Relaxed crystal structures

Zn15Hf16RuO48 (P1), relaxed in r2SCAN:
{"group": "P1", "cell": {"a": 10.538, "b": 10.545, "c": 11.451, "alpha": 62.73, "beta": 62.86, "gamma": 60.1}, "sites": [["Ru", "1a", 0.414, 0.4125, 0.2637], ["Zn", "1a", 0.1416, 0.1241, 0.0943], ["Zn", "1a", 0.3778, 0.3996, 0.8227], ["Zn", "1a", 0.1271, 0.1529, 0.5777], ["Zn", "1a", 0.3963, 0.9016, 0.3185], ["Zn", "1a", 0.1471, 0.6554, 0.0588], ["Zn", "1a", 0.3486, 0.8571, 0.9444], ["Zn", "1a", 0.1006, 0.602, 0.6963], ["Zn", "1a", 0.8508, 0.3514, 0.4431], ["Zn", "1a", 0.6066, 0.0904, 0.1936], ["Zn", "1a", 0.9012, 0.3982, 0.8163], ["Zn", "1a", 0.6521, 0.145, 0.5697], ["Zn", "1a", 0.8827, 0.8971, 0.3244], ["Zn", "1a", 0.6441, 0.6548, 0.0637], ["Zn", "1a", 0.9017, 0.8798, 0.826], ["Zn", "1a", 0.6474, 0.6324, 0.5729], ["Hf", "1a", -0.0115, 0.0149, -0.0031], ["Hf", "1a", 0.2532, 0.7395, 0.2566], ["Hf", "1a", 0.0079, -0.0129, 0.494], ["Hf", "1a", 0.2585, 0.7648, 0.7421], ["Hf", "1a", -0.0002, 0.4947, 0.007], ["Hf", "1a", 0.2398, 0.2588, 0.2507], ["Hf", "1a", 0.0111, 0.5064, 0.4971], ["Hf", "1a", 0.263, 0.2371, 0.7477], ["Hf", "1a", 0.5108, 0.008, -0.0043], ["Hf", "1a", 0.7635, 0.735, 0.2475], ["Hf", "1a", 0.4969, 0.005, 0.5028], ["Hf", "1a", 0.7365, 0.7587, 0.7435], ["Hf", "1a", 0.5121, 0.49, -0.0145], ["Hf", "1a", 0.746, 0.2652, 0.2475], ["Hf", "1a", 0.486, 0.5115, 0.4957], ["Hf", "1a", 0.7488, 0.2472, 0.7537], ["O", "1a", 0.2056, 0.5446, 0.3771], ["O", "1a", 0.3163, 0.9368, 0.1225], ["O", "1a", 0.3715, 0.7086, 0.375], ["O", "1a", 0.1386, 0.8113, 0.1149], ["O", "1a", 0.0525, 0.8706, 0.371], ["O", "1a", 0.4523, 0.6193, 0.124], ["O", "1a", 0.1887, 0.5671, 0.8761], ["O", "1a", 0.2961, 0.962, 0.6212], ["O", "1a", 0.3624, 0.6956, 0.8896], ["O", "1a", 0.1051, 0.8071, 0.6463], ["O", "1a", 0.0561, 0.8727, 0.8839], ["O", "1a", 0.4422, 0.627, 0.6304], ["O", "1a", 0.1922, 0.055, 0.3794], ["O", "1a", 0.301, 0.4499, 0.1298], ["O", "1a", 0.3806, 0.1977, 0.3683], ["O", "1a", 0.125, 0.2981, 0.1255], ["O", "1a", 0.0552, 0.3545, 0.3983], ["O", "1a", 0.4409, 0.109, 0.1437], ["O", "1a", 0.192, 0.0607, 0.8941], ["O", "1a", 0.3079, 0.4447, 0.6482], ["O", "1a", 0.3772, 0.193, 0.8804], ["O", "1a", 0.1197, 0.3046, 0.6371], ["O", "1a", 0.0644, 0.3831, 0.8671], ["O", "1a", 0.4579, 0.1213, 0.6264], ["O", "1a", 0.6921, 0.5584, 0.3965], ["O", "1a", 0.8152, 0.9376, 0.1469], ["O", "1a", 0.8729, 0.6929, 0.3844], ["O", "1a", 0.6257, 0.806, 0.1318], ["O", "1a", 0.5631, 0.8841, 0.3662], ["O", "1a", 0.9567, 0.6201, 0.1258], ["O", "1a", 0.6966, 0.5516, 0.8767], ["O", "1a", 0.8047, 0.9412, 0.6294], ["O", "1a", 0.8728, 0.6903, 0.8751], ["O", "1a", 0.6196, 0.8007, 0.6226], ["O", "1a", 0.5566, 0.8533, 0.897], ["O", "1a", 0.9423, 0.6097, 0.6434], ["O", "1a", 0.6905, 0.0633, 0.3738], ["O", "1a", 0.7987, 0.4554, 0.124], ["O", "1a", 0.8558, 0.192, 0.3932], ["O", "1a", 0.6171, 0.2947, 0.1325], ["O", "1a", 0.5479, 0.379, 0.3791], ["O", "1a", 0.9418, 0.1242, 0.1344], ["O", "1a", 0.7086, 0.0462, 0.8742], ["O", "1a", 0.813, 0.4389, 0.6238], ["O", "1a", 0.872, 0.2059, 0.8737], ["O", "1a", 0.6306, 0.3132, 0.6162], ["O", "1a", 0.5471, 0.3719, 0.8705], ["O", "1a", 0.9394, 0.1254, 0.6212]]}

Zn15Hf16WO48 (P1), relaxed in r2SCAN:
{"group": "P1", "cell": {"a": 10.533, "b": 10.563, "c": 11.435, "alpha": 63.08, "beta": 63.19, "gamma": 60.11}, "sites": [["W", "1a", 0.3855, 0.4056, 0.2844], ["Zn", "1a", 0.1516, 0.1462, 0.062], ["Zn", "1a", 0.3418, 0.3579, 0.9367], ["Zn", "1a", 0.0985, 0.1004, 0.6889], ["Zn", "1a", 0.4049, 0.8988, 0.3141], ["Zn", "1a", 0.1519, 0.6481, 0.052], ["Zn", "1a", 0.3454, 0.8689, 0.9271], ["Zn", "1a", 0.0943, 0.611, 0.6772], ["Zn", "1a", 0.8294, 0.3621, 0.4376], ["Zn", "1a", 0.5981, 0.0998, 0.1836], ["Zn", "1a", 0.913, 0.3958, 0.7962], ["Zn", "1a", 0.6574, 0.133, 0.5676], ["Zn", "1a", 0.8519, 0.8503, 0.4359], ["Zn", "1a", 0.5976, 0.6094, 0.1874], ["Zn", "1a", 0.9052, 0.8925, 0.8138], ["Zn", "1a", 0.6628, 0.6323, 0.5609], ["Hf", "1a", -0.0176, 0.0124, 0.003], ["Hf", "1a", 0.232, 0.768, 0.2483], ["Hf", "1a", 0.0176, -0.0067, 0.4949], ["Hf", "1a", 0.2702, 0.7443, 0.7408], ["Hf", "1a", -0.0174, 0.5056, 0.0045], ["Hf", "1a", 0.2318, 0.2591, 0.2619], ["Hf", "1a", 0.0369, 0.4761, 0.4804], ["Hf", "1a", 0.2686, 0.2468, 0.7434], ["Hf", "1a", 0.5183, -0.0086, -0.0061], ["Hf", "1a", 0.7687, 0.7435, 0.2454], ["Hf", "1a", 0.4925, 0, 0.506], ["Hf", "1a", 0.7399, 0.7502, 0.7523], ["Hf", "1a", 0.5218, 0.4964, -0.017], ["Hf", "1a", 0.7602, 0.244, 0.25], ["Hf", "1a", 0.4784, 0.5113, 0.5], ["Hf", "1a", 0.7349, 0.2538, 0.7519], ["O", "1a", 0.1992, 0.5691, 0.3753], ["O", "1a", 0.31, 0.9426, 0.1096], ["O", "1a", 0.3842, 0.7058, 0.3556], ["O", "1a", 0.1356, 0.8111, 0.1048], ["O", "1a", 0.0456, 0.8766, 0.3763], ["O", "1a", 0.4375, 0.6073, 0.14], ["O", "1a", 0.192, 0.5675, 0.8871], ["O", "1a", 0.303, 0.9491, 0.6305], ["O", "1a", 0.3736, 0.6932, 0.8855], ["O", "1a", 0.1227, 0.7989, 0.6354], ["O", "1a", 0.0638, 0.8883, 0.8646], ["O", "1a", 0.4567, 0.6278, 0.6178], ["O", "1a", 0.2013, 0.0494, 0.3721], ["O", "1a", 0.3085, 0.445, 0.1229], ["O", "1a", 0.4077, 0.1765, 0.3508], ["O", "1a", 0.1412, 0.3132, 0.1039], ["O", "1a", 0.0294, 0.3619, 0.3813], ["O", "1a", 0.4375, 0.1123, 0.132], ["O", "1a", 0.1872, 0.0687, 0.8807], ["O", "1a", 0.2967, 0.4535, 0.6323], ["O", "1a", 0.3722, 0.19, 0.8846], ["O", "1a", 0.1204, 0.2955, 0.6377], ["O", "1a", 0.0631, 0.3843, 0.8671], ["O", "1a", 0.4557, 0.1256, 0.6219], ["O", "1a", 0.6838, 0.566, 0.3759], ["O", "1a", 0.8009, 0.9501, 0.1306], ["O", "1a", 0.875, 0.6816, 0.3872], ["O", "1a", 0.6203, 0.8027, 0.1354], ["O", "1a", 0.567, 0.876, 0.3704], ["O", "1a", 0.9524, 0.631, 0.1169], ["O", "1a", 0.7085, 0.5434, 0.8693], ["O", "1a", 0.8145, 0.9299, 0.6191], ["O", "1a", 0.8893, 0.6965, 0.8572], ["O", "1a", 0.6404, 0.8014, 0.6085], ["O", "1a", 0.5515, 0.8623, 0.8808], ["O", "1a", 0.9424, 0.6051, 0.6303], ["O", "1a", 0.6956, 0.0573, 0.385], ["O", "1a", 0.7973, 0.4493, 0.1344], ["O", "1a", 0.8608, 0.1875, 0.3935], ["O", "1a", 0.6047, 0.3033, 0.1446], ["O", "1a", 0.5453, 0.3853, 0.369], ["O", "1a", 0.9487, 0.1351, 0.1197], ["O", "1a", 0.7024, 0.0482, 0.8673], ["O", "1a", 0.8148, 0.4301, 0.617], ["O", "1a", 0.8804, 0.2004, 0.8608], ["O", "1a", 0.6332, 0.3107, 0.6054], ["O", "1a", 0.5448, 0.368, 0.8813], ["O", "1a", 0.9387, 0.1064, 0.6384]]}

Zn15Hf16TiO48 (P1), relaxed in r2SCAN:
{"group": "P1", "cell": {"a": 10.55, "b": 10.532, "c": 11.454, "alpha": 62.82, "beta": 63.34, "gamma": 60.18}, "sites": [["Ti", "1a", 0.4078, 0.4107, 0.276], ["Zn", "1a", 0.159, 0.1433, 0.0605], ["Zn", "1a", 0.348, 0.3634, 0.9317], ["Zn", "1a", 0.0994, 0.1073, 0.6863], ["Zn", "1a", 0.4105, 0.8963, 0.3134], ["Zn", "1a", 0.1605, 0.643, 0.0573], ["Zn", "1a", 0.3483, 0.8663, 0.935], ["Zn", "1a", 0.099, 0.6098, 0.6837], ["Zn", "1a", 0.8471, 0.3647, 0.4369], ["Zn", "1a", 0.6008, 0.1049, 0.1854], ["Zn", "1a", 0.9134, 0.3949, 0.81], ["Zn", "1a", 0.6612, 0.138, 0.5637], ["Zn", "1a", 0.8496, 0.8627, 0.4356], ["Zn", "1a", 0.6021, 0.6104, 0.1851], ["Zn", "1a", 0.9102, 0.8964, 0.8122], ["Zn", "1a", 0.6601, 0.6405, 0.5599], ["Hf", "1a", -0.0127, 0.0135, 0.0027], ["Hf", "1a", 0.2366, 0.7606, 0.2515], ["Hf", "1a", 0.0215, -0.0067, 0.4944], ["Hf", "1a", 0.2736, 0.7495, 0.7415], ["Hf", "1a", -0.0125, 0.5122, 0.0028], ["Hf", "1a", 0.2378, 0.2547, 0.2549], ["Hf", "1a", 0.0237, 0.4916, 0.4933], ["Hf", "1a", 0.273, 0.249, 0.7425], ["Hf", "1a", 0.5218, -0.007, -0.006], ["Hf", "1a", 0.7728, 0.7479, 0.2445], ["Hf", "1a", 0.4894, 0.0112, 0.5029], ["Hf", "1a", 0.7384, 0.7554, 0.7528], ["Hf", "1a", 0.5241, 0.4962, -0.0115], ["Hf", "1a", 0.77, 0.2493, 0.2461], ["Hf", "1a", 0.4869, 0.5107, 0.5], ["Hf", "1a", 0.7367, 0.2563, 0.7527], ["O", "1a", 0.2028, 0.5562, 0.3702], ["O", "1a", 0.3153, 0.9398, 0.1121], ["O", "1a", 0.3863, 0.7047, 0.3577], ["O", "1a", 0.1384, 0.8118, 0.1059], ["O", "1a", 0.0508, 0.8737, 0.3776], ["O", "1a", 0.4442, 0.6195, 0.1303], ["O", "1a", 0.1945, 0.5706, 0.8869], ["O", "1a", 0.3039, 0.9556, 0.6288], ["O", "1a", 0.3743, 0.695, 0.8872], ["O", "1a", 0.1232, 0.8019, 0.6385], ["O", "1a", 0.0673, 0.8942, 0.8623], ["O", "1a", 0.4568, 0.6336, 0.6168], ["O", "1a", 0.2059, 0.0482, 0.3681], ["O", "1a", 0.3156, 0.4394, 0.125], ["O", "1a", 0.3937, 0.1915, 0.3556], ["O", "1a", 0.1428, 0.3126, 0.1039], ["O", "1a", 0.0515, 0.3682, 0.3804], ["O", "1a", 0.443, 0.1137, 0.1319], ["O", "1a", 0.192, 0.0711, 0.8831], ["O", "1a", 0.3024, 0.4564, 0.6297], ["O", "1a", 0.375, 0.1931, 0.8858], ["O", "1a", 0.1221, 0.3013, 0.639], ["O", "1a", 0.0684, 0.3929, 0.8633], ["O", "1a", 0.4581, 0.1323, 0.6197], ["O", "1a", 0.6924, 0.5685, 0.3811], ["O", "1a", 0.8045, 0.9546, 0.1296], ["O", "1a", 0.8728, 0.6923, 0.3896], ["O", "1a", 0.6234, 0.804, 0.1379], ["O", "1a", 0.5692, 0.8875, 0.3654], ["O", "1a", 0.9576, 0.6339, 0.1184], ["O", "1a", 0.7104, 0.5473, 0.8685], ["O", "1a", 0.8176, 0.9339, 0.6145], ["O", "1a", 0.8889, 0.7023, 0.8578], ["O", "1a", 0.6388, 0.8087, 0.6082], ["O", "1a", 0.5535, 0.8687, 0.8793], ["O", "1a", 0.9431, 0.6104, 0.6341], ["O", "1a", 0.6942, 0.0683, 0.3848], ["O", "1a", 0.8041, 0.4552, 0.1296], ["O", "1a", 0.8712, 0.1943, 0.3902], ["O", "1a", 0.6215, 0.3014, 0.1395], ["O", "1a", 0.5609, 0.3947, 0.3601], ["O", "1a", 0.9555, 0.1368, 0.1179], ["O", "1a", 0.7064, 0.0494, 0.8677], ["O", "1a", 0.8155, 0.4353, 0.6133], ["O", "1a", 0.885, 0.2035, 0.859], ["O", "1a", 0.6365, 0.3108, 0.6072], ["O", "1a", 0.5495, 0.3707, 0.8798], ["O", "1a", 0.9418, 0.1118, 0.6349]]}

Zn15FeHf16O48 (P1), relaxed in r2SCAN:
{"group": "P1", "cell": {"a": 10.501, "b": 10.562, "c": 11.457, "alpha": 63.39, "beta": 62.75, "gamma": 60.21}, "sites": [["Fe", "1a", 0.3508, 0.3368, 0.4568], ["Zn", "1a", 0.1101, 0.0917, 0.1909], ["Zn", "1a", 0.3853, 0.4047, 0.817], ["Zn", "1a", 0.1411, 0.1523, 0.5657], ["Zn", "1a", 0.384, 0.9052, 0.3156], ["Zn", "1a", 0.1403, 0.6546, 0.0669], ["Zn", "1a", 0.3537, 0.8415, 0.9412], ["Zn", "1a", 0.1093, 0.592, 0.6913], ["Zn", "1a", 0.8538, 0.3412, 0.4405], ["Zn", "1a", 0.6108, 0.0912, 0.1899], ["Zn", "1a", 0.8844, 0.4049, 0.8161], ["Zn", "1a", 0.6431, 0.1525, 0.5681], ["Zn", "1a", 0.8847, 0.9049, 0.3156], ["Zn", "1a", 0.6417, 0.6541, 0.0653], ["Zn", "1a", 0.8537, 0.8415, 0.9401], ["Zn", "1a", 0.6099, 0.5909, 0.6916], ["Hf", "1a", -0.0055, 0.0157, -0.001], ["Hf", "1a", 0.2573, 0.7294, 0.2585], ["Hf", "1a", 0.001, -0.0204, 0.5077], ["Hf", "1a", 0.237, 0.7653, 0.7498], ["Hf", "1a", 0.0007, 0.4794, 0.0085], ["Hf", "1a", 0.2378, 0.2663, 0.25], ["Hf", "1a", -0.0067, 0.5169, 0.4978], ["Hf", "1a", 0.2583, 0.2299, 0.7584], ["Hf", "1a", 0.4942, 0.0156, -0.0009], ["Hf", "1a", 0.7571, 0.7306, 0.2574], ["Hf", "1a", 0.5003, -0.0199, 0.5076], ["Hf", "1a", 0.7367, 0.765, 0.749], ["Hf", "1a", 0.5, 0.4804, 0.0089], ["Hf", "1a", 0.7363, 0.2656, 0.2494], ["Hf", "1a", 0.4947, 0.5166, 0.4988], ["Hf", "1a", 0.7577, 0.2305, 0.758], ["O", "1a", 0.199, 0.5478, 0.3827], ["O", "1a", 0.3156, 0.936, 0.1391], ["O", "1a", 0.3799, 0.7003, 0.3732], ["O", "1a", 0.1392, 0.811, 0.1169], ["O", "1a", 0.0553, 0.8803, 0.3625], ["O", "1a", 0.448, 0.6303, 0.1128], ["O", "1a", 0.1791, 0.5596, 0.8668], ["O", "1a", 0.2931, 0.9488, 0.6247], ["O", "1a", 0.3556, 0.6853, 0.8897], ["O", "1a", 0.115, 0.7959, 0.6337], ["O", "1a", 0.0466, 0.866, 0.8941], ["O", "1a", 0.4389, 0.6146, 0.6452], ["O", "1a", 0.1784, 0.0608, 0.3673], ["O", "1a", 0.2925, 0.4505, 0.1222], ["O", "1a", 0.3524, 0.1827, 0.393], ["O", "1a", 0.1149, 0.2957, 0.1343], ["O", "1a", 0.0456, 0.3673, 0.3933], ["O", "1a", 0.4393, 0.1164, 0.1441], ["O", "1a", 0.2021, 0.0461, 0.8833], ["O", "1a", 0.3144, 0.4366, 0.6359], ["O", "1a", 0.3806, 0.201, 0.8723], ["O", "1a", 0.1411, 0.3099, 0.615], ["O", "1a", 0.0562, 0.3786, 0.863], ["O", "1a", 0.4512, 0.125, 0.6151], ["O", "1a", 0.7022, 0.5457, 0.3834], ["O", "1a", 0.8159, 0.9353, 0.1389], ["O", "1a", 0.8786, 0.7012, 0.373], ["O", "1a", 0.6392, 0.8107, 0.1166], ["O", "1a", 0.5554, 0.8789, 0.3628], ["O", "1a", 0.948, 0.6295, 0.1127], ["O", "1a", 0.679, 0.5603, 0.8683], ["O", "1a", 0.7941, 0.9483, 0.6236], ["O", "1a", 0.8556, 0.6847, 0.8896], ["O", "1a", 0.6152, 0.7945, 0.6333], ["O", "1a", 0.5468, 0.8667, 0.8935], ["O", "1a", 0.939, 0.6148, 0.6447], ["O", "1a", 0.6785, 0.0606, 0.3665], ["O", "1a", 0.7929, 0.4495, 0.1236], ["O", "1a", 0.8537, 0.1849, 0.3909], ["O", "1a", 0.6151, 0.2954, 0.1334], ["O", "1a", 0.5458, 0.3669, 0.3944], ["O", "1a", 0.9388, 0.1164, 0.1442], ["O", "1a", 0.7018, 0.0461, 0.8836], ["O", "1a", 0.8155, 0.4352, 0.6397], ["O", "1a", 0.881, 0.2001, 0.8727], ["O", "1a", 0.638, 0.3107, 0.6183], ["O", "1a", 0.5562, 0.3797, 0.8634], ["O", "1a", 0.9474, 0.1299, 0.6128]]}

Zn15CrHf16O48 (P1), relaxed in r2SCAN:
{"group": "P1", "cell": {"a": 10.577, "b": 10.499, "c": 11.477, "alpha": 62.71, "beta": 63.32, "gamma": 60.12}, "sites": [["Cr", "1a", 0.4113, 0.4002, 0.2896], ["Zn", "1a", 0.1587, 0.1378, 0.0634], ["Zn", "1a", 0.3476, 0.3637, 0.9373], ["Zn", "1a", 0.0986, 0.107, 0.6874], ["Zn", "1a", 0.4114, 0.8953, 0.3125], ["Zn", "1a", 0.1586, 0.6405, 0.0602], ["Zn", "1a", 0.347, 0.8657, 0.9365], ["Zn", "1a", 0.0983, 0.6074, 0.6866], ["Zn", "1a", 0.8463, 0.3648, 0.437], ["Zn", "1a", 0.598, 0.1048, 0.187], ["Zn", "1a", 0.9123, 0.3946, 0.8099], ["Zn", "1a", 0.66, 0.1387, 0.5636], ["Zn", "1a", 0.8465, 0.8647, 0.4372], ["Zn", "1a", 0.5993, 0.6065, 0.1883], ["Zn", "1a", 0.911, 0.8942, 0.8137], ["Zn", "1a", 0.6613, 0.6382, 0.5621], ["Hf", "1a", -0.0131, 0.0117, 0.0044], ["Hf", "1a", 0.236, 0.7544, 0.2553], ["Hf", "1a", 0.0222, -0.0093, 0.4951], ["Hf", "1a", 0.2722, 0.7478, 0.7438], ["Hf", "1a", -0.0131, 0.511, 0.0029], ["Hf", "1a", 0.2346, 0.2545, 0.2539], ["Hf", "1a", 0.0227, 0.4908, 0.4946], ["Hf", "1a", 0.2721, 0.2489, 0.7451], ["Hf", "1a", 0.5216, -0.0094, -0.0047], ["Hf", "1a", 0.7728, 0.7482, 0.2454], ["Hf", "1a", 0.4854, 0.0135, 0.504], ["Hf", "1a", 0.7373, 0.7548, 0.7531], ["Hf", "1a", 0.5221, 0.4935, -0.0106], ["Hf", "1a", 0.7704, 0.25, 0.2478], ["Hf", "1a", 0.4869, 0.5117, 0.5029], ["Hf", "1a", 0.7385, 0.2529, 0.7532], ["O", "1a", 0.2078, 0.545, 0.3697], ["O", "1a", 0.3164, 0.9324, 0.1127], ["O", "1a", 0.384, 0.7038, 0.3601], ["O", "1a", 0.137, 0.8086, 0.109], ["O", "1a", 0.0512, 0.8685, 0.3803], ["O", "1a", 0.4412, 0.6051, 0.1397], ["O", "1a", 0.1917, 0.57, 0.8839], ["O", "1a", 0.3026, 0.9553, 0.6305], ["O", "1a", 0.3738, 0.6938, 0.8891], ["O", "1a", 0.1236, 0.8004, 0.6393], ["O", "1a", 0.0674, 0.892, 0.8643], ["O", "1a", 0.4572, 0.6337, 0.6196], ["O", "1a", 0.2057, 0.0466, 0.3684], ["O", "1a", 0.3151, 0.4332, 0.1067], ["O", "1a", 0.3796, 0.2004, 0.3628], ["O", "1a", 0.1336, 0.3085, 0.1095], ["O", "1a", 0.0505, 0.37, 0.3791], ["O", "1a", 0.4411, 0.1092, 0.1356], ["O", "1a", 0.191, 0.0704, 0.886], ["O", "1a", 0.3031, 0.4555, 0.6297], ["O", "1a", 0.373, 0.193, 0.8899], ["O", "1a", 0.1223, 0.3005, 0.6407], ["O", "1a", 0.0671, 0.3938, 0.862], ["O", "1a", 0.4568, 0.1328, 0.621], ["O", "1a", 0.692, 0.5725, 0.3884], ["O", "1a", 0.8026, 0.9562, 0.1291], ["O", "1a", 0.875, 0.6938, 0.3884], ["O", "1a", 0.6218, 0.8004, 0.1413], ["O", "1a", 0.5675, 0.896, 0.3618], ["O", "1a", 0.9552, 0.6342, 0.1184], ["O", "1a", 0.7071, 0.546, 0.8689], ["O", "1a", 0.8167, 0.9335, 0.6135], ["O", "1a", 0.8865, 0.7022, 0.8578], ["O", "1a", 0.6371, 0.8095, 0.6081], ["O", "1a", 0.5525, 0.8666, 0.8809], ["O", "1a", 0.9422, 0.6096, 0.6351], ["O", "1a", 0.6905, 0.0714, 0.387], ["O", "1a", 0.8026, 0.4561, 0.125], ["O", "1a", 0.8749, 0.1928, 0.3892], ["O", "1a", 0.6111, 0.3028, 0.1483], ["O", "1a", 0.5774, 0.3987, 0.3606], ["O", "1a", 0.9537, 0.135, 0.1196], ["O", "1a", 0.7061, 0.0461, 0.8697], ["O", "1a", 0.8178, 0.4326, 0.6144], ["O", "1a", 0.8858, 0.2014, 0.8599], ["O", "1a", 0.6375, 0.3093, 0.609], ["O", "1a", 0.5539, 0.3679, 0.8791], ["O", "1a", 0.9428, 0.1082, 0.6363]]}

Zn16MnHf15O48 (R3), relaxed in r2SCAN:
{"group": "R3", "cell": {"a": 10.513, "c": 29}, "sites": [["Zn", "3a", 0, 0, 0], ["Zn", "3a", 0, 0, 0.2458], ["Zn", "3a", 0, 0, 0.4938], ["Zn", "3a", 0, 0, 0.746], ["Zn", "9b", 0.0113, 0.5016, 0.9535], ["Zn", "9b", 0.011, 0.5081, 0.2035], ["Zn", "9b", 0.0162, 0.5086, 0.708], ["Zn", "9b", 0.1665, 0.8327, 0.785], ["Mn", "3a", 0, 0, 0.0977], ["Hf", "3a", 0, 0, 0.3485], ["Hf", "3a", 0, 0, 0.5971], ["Hf", "3a", 0, 0, 0.8482], ["Hf", "9b", 0.0132, 0.5029, 0.0956], ["Hf", "9b", 0.0156, 0.5128, 0.3449], ["Hf", "9b", 0.017, 0.5063, 0.5959], ["Hf", "9b", 0.0203, 0.5123, 0.8443], ["O", "9b", 0.0001, 0.3215, 0.4742], ["O", "9b", 0.0008, 0.8378, 0.6377], ["O", "9b", 0.0079, 0.8552, 0.1351], ["O", "9b", 0.0112, 0.8223, 0.4782], ["O", "9b", 0.0126, 0.1895, 0.2288], ["O", "9b", 0.0132, 0.1892, 0.7278], ["O", "9b", 0.0133, 0.8258, 0.9795], ["O", "9b", 0.0141, 0.6675, 0.3912], ["O", "9b", 0.0161, 0.348, 0.6417], ["O", "9b", 0.0177, 0.6704, 0.8892], ["O", "9b", 0.1596, 0.0217, 0.0576], ["O", "9b", 0.162, 0.0011, 0.8886], ["O", "9b", 0.1629, 0.0007, 0.3886], ["O", "9b", 0.1655, 0.1503, 0.8033], ["O", "9b", 0.1658, 0.1465, 0.3035], ["O", "9b", 0.1682, 0.0214, 0.5534]]}

Zn16Hf15MoO48 (P1), relaxed in r2SCAN:
{"group": "P1", "cell": {"a": 10.544, "b": 10.495, "c": 11.453, "alpha": 62.72, "beta": 63.2, "gamma": 60.22}, "sites": [["Zn", "1a", 0.375, 0.375, 0.375], ["Zn", "1a", 0.1267, 0.117, 0.1261], ["Zn", "1a", 0.4384, 0.4041, 0.7522], ["Zn", "1a", 0.1887, 0.149, 0.5013], ["Zn", "1a", 0.376, 0.8735, 0.3768], ["Zn", "1a", 0.1274, 0.6225, 0.12], ["Zn", "1a", 0.432, 0.9062, 0.7588], ["Zn", "1a", 0.1888, 0.6497, 0.5016], ["Zn", "1a", 0.9387, 0.4045, 0.2517], ["Zn", "1a", 0.6906, 0.1494, -0.0002], ["Zn", "1a", 0.8771, 0.3723, 0.8751], ["Zn", "1a", 0.6244, 0.1176, 0.6279], ["Zn", "1a", 0.9399, 0.9036, 0.252], ["Zn", "1a", 0.6901, 0.6493, 0.0006], ["Zn", "1a", 0.8786, 0.8752, 0.8734], ["Zn", "1a", 0.6255, 0.6184, 0.6259], ["Mo", "1a", 1.0444, 0.0036, -0.062], ["Hf", "1a", 0.2996, 0.7586, 0.1834], ["Hf", "1a", 0.0146, 0.0208, 0.4438], ["Hf", "1a", 0.2636, 0.7655, 0.6953], ["Hf", "1a", 0.0497, 0.5011, -0.0653], ["Hf", "1a", 0.2998, 0.2584, 0.1848], ["Hf", "1a", 0.0149, 0.5218, 0.4421], ["Hf", "1a", 0.263, 0.2648, 0.6933], ["Hf", "1a", 0.5156, 0.0213, -0.0562], ["Hf", "1a", 0.7655, 0.7644, 0.1931], ["Hf", "1a", 0.5501, 0, 0.4358], ["Hf", "1a", 0.7996, 0.7581, 0.684], ["Hf", "1a", 0.5158, 0.5211, -0.0567], ["Hf", "1a", 0.7638, 0.2646, 0.194], ["Hf", "1a", 0.5491, 0.5018, 0.4352], ["Hf", "1a", 0.8004, 0.2586, 0.6843], ["O", "1a", 0.2199, 0.5795, 0.3234], ["O", "1a", 0.3309, 0.9657, 0.0694], ["O", "1a", 0.399, 0.7029, 0.3307], ["O", "1a", 0.151, 0.8132, 0.0784], ["O", "1a", 0.0949, 0.9019, 0.3042], ["O", "1a", 0.4858, 0.6434, 0.0587], ["O", "1a", 0.2347, 0.557, 0.8093], ["O", "1a", 0.3442, 0.9432, 0.5534], ["O", "1a", 0.4157, 0.7117, 0.7982], ["O", "1a", 0.1621, 0.8199, 0.5511], ["O", "1a", 0.0818, 0.8783, 0.8246], ["O", "1a", 0.469, 0.6203, 0.5753], ["O", "1a", 0.2204, 0.0786, 0.3246], ["O", "1a", 0.3303, 0.4661, 0.0694], ["O", "1a", 0.4008, 0.2027, 0.3299], ["O", "1a", 0.1511, 0.3106, 0.079], ["O", "1a", 0.0946, 0.401, 0.304], ["O", "1a", 0.4855, 0.1444, 0.0584], ["O", "1a", 0.2236, 0.058, 0.812], ["O", "1a", 0.3436, 0.4429, 0.5536], ["O", "1a", 0.4132, 0.2105, 0.799], ["O", "1a", 0.1639, 0.3198, 0.5482], ["O", "1a", 0.0799, 0.3792, 0.8194], ["O", "1a", 0.4672, 0.1159, 0.5797], ["O", "1a", 0.7342, 0.5574, 0.3082], ["O", "1a", 0.8476, 0.9447, 0.052], ["O", "1a", 0.9144, 0.7119, 0.2978], ["O", "1a", 0.6653, 0.8201, 0.0484], ["O", "1a", 0.5806, 0.8786, 0.3194], ["O", "1a", 0.9703, 0.6199, 0.0748], ["O", "1a", 0.7212, 0.5783, 0.8246], ["O", "1a", 0.8288, 0.9664, 0.5695], ["O", "1a", 0.9005, 0.7036, 0.8294], ["O", "1a", 0.6532, 0.8097, 0.5775], ["O", "1a", 0.5932, 0.9012, 0.8048], ["O", "1a", 0.985, 0.6438, 0.5583], ["O", "1a", 0.7351, 0.0565, 0.3082], ["O", "1a", 0.845, 0.4427, 0.054], ["O", "1a", 0.9153, 0.2107, 0.2971], ["O", "1a", 0.6648, 0.3194, 0.0485], ["O", "1a", 0.58, 0.3779, 0.32], ["O", "1a", 0.9724, 0.1169, 0.0728], ["O", "1a", 0.7207, 0.0785, 0.8235], ["O", "1a", 0.8297, 0.4663, 0.5684], ["O", "1a", 0.9014, 0.2029, 0.8276], ["O", "1a", 0.6492, 0.3111, 0.5798], ["O", "1a", 0.5946, 0.402, 0.8037], ["O", "1a", 0.9845, 0.1437, 0.5584]]}
